Relaxed structures: Pnma SrZnO2(001) on Pn-3m Cu2O(111)

3 cells of SrZnO2(001) on 2 of Cu2O(111), with [100] along [10-1]; the film is strained by +3.9% and +3.5% in the plane and −2.3% along its normal. The learned potential PET-MAD placed the film on the substrate, for up to three pairs of terminations. DFT then relaxed up to 6 Å on each side of the interface, with the rest of the substrate held and the rest of the film rigid, and the same atoms of each slab alone.

The interface (72 Cu, 84 O, 24 Sr and 24 Zn atoms), relaxed in r2SCAN+rVV10:
204
Lattice="5.996 0 0 0 10.3853 0 0 0 56" pbc="T T F"
O 2.998 1.244 6.737
O 0.001 6.436 6.737
Cu 1.519 0.443 7.391
Cu 4.487 0.474 7.408
Cu 2.973 2.923 7.403
Cu 4.517 5.636 7.391
Cu 1.489 5.667 7.408
Cu 5.971 8.116 7.403
Cu 0.065 2.376 7.62
Cu 3.063 7.569 7.62
O 2.997 4.708 7.894
O 5.995 9.9 7.894
O 5.98 3.453 9.183
O 2.982 8.646 9.183
Cu 3.002 4.97 9.732
Cu 0.004 10.162 9.732
Cu 4.5 2.603 9.848
Cu 5.988 5.177 9.761
Cu 1.502 7.796 9.848
Cu 2.99 10.37 9.761
Cu 1.473 2.617 9.855
Cu 4.471 7.809 9.855
O 2.985 1.713 10.369
O 5.983 6.906 10.369
O 0 0 11.567
O 2.998 5.193 11.567
Cu 0 1.731 12.179
Cu 2.998 1.731 12.179
Cu 1.499 4.327 12.179
Cu 4.497 4.327 12.179
Cu 0 6.923 12.179
Cu 2.998 6.923 12.179
Cu 1.499 9.52 12.179
Cu 4.497 9.52 12.179
O 0 3.462 12.791
O 2.998 8.654 12.791
O 2.998 1.731 14.015
O 0 6.923 14.015
Cu 1.499 0.865 14.627
Cu 4.497 0.865 14.627
Cu 0 3.462 14.627
Cu 2.998 3.462 14.627
Cu 1.499 6.058 14.627
Cu 4.497 6.058 14.627
Cu 0 8.654 14.627
Cu 2.998 8.654 14.627
O 0 0 15.239
O 2.998 5.193 15.239
O 0 3.462 16.462
O 2.998 8.654 16.462
Cu 0 0 17.075
Cu 2.998 0 17.075
Cu 1.499 2.596 17.075
Cu 4.497 2.596 17.075
Cu 0 5.193 17.075
Cu 2.998 5.193 17.075
Cu 1.499 7.789 17.075
Cu 4.497 7.789 17.075
O 2.998 1.731 17.686
O 0 6.923 17.686
O 0 0 18.91
O 2.998 5.193 18.91
Cu 0 1.731 19.522
Cu 2.998 1.731 19.522
Cu 1.499 4.327 19.522
Cu 4.497 4.327 19.522
Cu 0 6.923 19.522
Cu 2.998 6.923 19.522
Cu 1.499 9.52 19.522
Cu 4.497 9.52 19.522
O 0 3.462 20.134
O 2.998 8.654 20.134
O 2.998 1.731 21.358
O 0 6.923 21.358
Cu 1.499 0.865 21.97
Cu 4.497 0.865 21.97
Cu 0 3.462 21.97
Cu 2.998 3.462 21.97
Cu 1.499 6.058 21.97
Cu 4.497 6.058 21.97
Cu 0 8.654 21.97
Cu 2.998 8.654 21.97
O 2.995 5.193 22.545
O 0.003 0 22.554
O 0.066 3.45 23.794
O 2.968 8.645 23.798
Cu 2.981 0.011 24.407
Cu 1.574 2.587 24.421
Cu 3.144 5.202 24.363
Cu 1.461 7.768 24.414
Cu 4.482 7.753 24.406
Cu 5.942 10.376 24.379
Cu 4.564 2.595 24.457
Cu 0.049 5.156 24.519
O 3.06 1.73 25.097
O 5.983 6.907 25.111
O 3.347 5.179 26.166
O 5.789 10.368 26.198
Cu 1.791 4.245 26.519
Cu 4.181 9.373 26.571
Cu 1.323 9.465 26.64
Cu 0.16 1.755 26.654
Cu 2.97 6.914 26.679
Cu 4.908 4.241 26.844
Cu 3.511 1.41 26.873
Cu 5.59 7.267 26.893
O 0.509 3.349 27.491
O 2.684 8.577 27.453
O 4.034 0.922 28.59
O 5.183 7.732 28.636
O 4.04 4.341 28.786
Zn 4.551 9.511 29.275
Zn 4.582 2.622 29.378
Zn 4.587 6.042 29.384
Sr 1.68 0.89 29.507
Sr 1.54 7.799 29.548
Sr 1.677 4.301 29.555
O 0.101 2.554 30.635
O 0.107 9.624 30.594
O 0.127 5.973 30.693
O 3.088 9.483 30.739
O 3.088 6.181 30.811
O 3.052 2.545 30.87
Sr 4.662 0.863 31.988
Sr 4.651 4.323 31.98
Sr 4.678 7.798 31.993
Zn 1.581 9.54 32.04
Zn 1.552 2.579 32.092
Zn 1.587 6.059 32.075
O 1.219 0.846 33.023
O 1.24 4.322 33.021
O 1.209 7.815 32.979
O 4.367 2.597 33.95
O 4.367 6.059 33.95
O 4.367 9.521 33.95
Zn 4.04 0.867 34.917
Zn 4.04 4.329 34.917
Zn 4.04 7.791 34.917
Sr 0.941 2.595 34.951
Sr 0.941 6.056 34.951
Sr 0.941 9.518 34.951
O 2.517 0.852 36.154
O 2.517 4.314 36.154
O 2.517 7.776 36.154
O 5.515 0.856 36.327
O 5.515 4.317 36.327
O 5.515 7.779 36.327
Sr 3.938 2.595 37.529
Sr 3.938 6.057 37.529
Sr 3.938 9.519 37.529
Zn 1.042 0.866 37.563
Zn 1.042 4.328 37.563
Zn 1.042 7.789 37.563
O 1.37 2.595 38.532
O 1.37 6.057 38.532
O 1.37 9.519 38.532
O 4.236 0.843 39.478
O 4.236 4.304 39.478
O 4.236 7.766 39.478
Zn 4.567 2.57 40.447
Zn 4.567 6.032 40.447
Zn 4.567 9.493 40.447
Sr 1.673 0.846 40.48
Sr 1.673 4.307 40.48
Sr 1.673 7.769 40.48
O 0.097 2.583 41.679
O 0.097 6.045 41.679
O 0.097 9.507 41.679
O 3.096 2.579 41.86
O 3.096 6.04 41.86
O 3.096 9.502 41.86
Sr 4.672 0.844 43.059
Zn 1.57 2.572 43.091
Sr 4.672 4.306 43.059
Zn 1.57 6.033 43.091
Sr 4.672 7.768 43.059
Zn 1.57 9.495 43.091
O 1.236 0.844 44.06
O 1.236 4.306 44.06
O 1.236 7.768 44.06
O 4.416 2.58 44.992
O 4.416 6.042 44.992
O 4.416 9.504 44.992
Zn 4.014 0.849 45.913
Zn 4.014 4.311 45.913
Zn 4.014 7.773 45.913
Sr 0.864 2.584 46.072
Sr 0.864 6.045 46.072
Sr 0.864 9.507 46.072
O 2.47 0.85 47.08
O 2.47 4.312 47.08
O 2.47 7.774 47.08
O 5.353 0.85 47.477
O 5.353 4.312 47.477
O 5.353 7.774 47.477
Sr 3.705 2.58 48.397
Sr 3.705 6.042 48.397
Sr 3.705 9.503 48.397
Zn 0.922 0.852 48.722
Zn 0.922 4.314 48.722
Zn 0.922 7.775 48.722
O 1.407 2.583 49.283
O 1.407 6.044 49.283
O 1.407 9.506 49.283

The strained slab of Pnma SrZnO2(001) alone (48 O, 24 Sr and 24 Zn atoms), relaxed in r2SCAN+rVV10:
96
Lattice="5.996 0 0 0 10.3853 0 0 0 33.6" pbc="T T F"
O 4.161 0.858 6.518
O 4.162 4.32 6.518
O 4.161 7.781 6.517
Zn 4.658 2.589 7.077
Zn 4.658 6.051 7.077
Zn 4.658 9.512 7.077
Sr 1.882 0.857 7.409
Sr 1.882 4.319 7.409
Sr 1.882 7.781 7.409
O 0.241 2.588 8.314
O 0.242 6.05 8.314
O 0.241 9.512 8.314
O 3.123 2.589 8.723
O 3.123 6.051 8.723
O 3.123 9.512 8.723
Sr 4.728 0.858 9.745
Sr 4.728 4.32 9.745
Sr 4.728 7.782 9.746
Zn 1.583 2.588 9.895
Zn 1.583 6.05 9.895
Zn 1.583 9.512 9.895
O 1.163 0.857 10.804
O 1.163 4.319 10.804
O 1.163 7.781 10.804
O 4.351 2.59 11.743
O 4.351 6.051 11.743
O 4.351 9.513 11.743
Zn 4.024 0.86 12.711
Sr 0.924 2.587 12.745
Zn 4.024 4.322 12.711
Sr 0.924 6.049 12.745
Zn 4.024 7.783 12.711
Sr 0.924 9.511 12.745
O 2.501 0.845 13.948
O 2.501 4.307 13.948
O 2.501 7.768 13.948
O 5.499 0.848 14.121
O 5.499 4.31 14.121
O 5.499 7.772 14.121
Sr 3.922 2.588 15.323
Sr 3.922 6.05 15.323
Sr 3.922 9.511 15.323
Zn 1.026 0.859 15.357
Zn 1.026 4.32 15.357
Zn 1.026 7.782 15.357
O 1.353 2.588 16.325
O 1.353 6.05 16.325
O 1.353 9.512 16.325
O 4.22 0.835 17.272
O 4.22 4.297 17.272
O 4.22 7.759 17.272
Zn 4.551 2.563 18.241
Zn 4.551 6.024 18.241
Zn 4.551 9.486 18.241
Sr 1.657 0.838 18.274
Sr 1.657 4.3 18.274
Sr 1.657 7.762 18.274
O 0.081 2.576 19.473
O 0.081 6.038 19.473
O 0.081 9.5 19.473
O 3.079 2.571 19.654
O 3.079 6.033 19.654
O 3.079 9.495 19.654
Sr 4.655 0.837 20.852
Zn 1.553 2.564 20.885
Sr 4.655 4.298 20.852
Zn 1.553 6.026 20.885
Sr 4.655 7.76 20.852
Zn 1.553 9.488 20.885
O 1.22 0.837 21.854
O 1.22 4.298 21.854
O 1.22 7.76 21.854
O 4.4 2.573 22.786
O 4.4 6.035 22.786
O 4.4 9.497 22.786
Zn 3.998 0.842 23.706
Zn 3.998 4.304 23.706
Zn 3.998 7.766 23.706
Sr 0.847 2.576 23.865
Sr 0.847 6.038 23.865
Sr 0.847 9.5 23.865
O 2.453 0.843 24.874
O 2.453 4.305 24.874
O 2.453 7.766 24.874
O 5.337 0.843 25.271
O 5.337 4.305 25.271
O 5.337 7.766 25.271
Sr 3.688 2.573 26.191
Sr 3.688 6.034 26.191
Sr 3.688 9.496 26.191
Zn 0.905 0.845 26.516
Zn 0.905 4.306 26.516
Zn 0.905 7.768 26.516
O 1.391 2.575 27.077
O 1.391 6.037 27.077
O 1.391 9.499 27.077
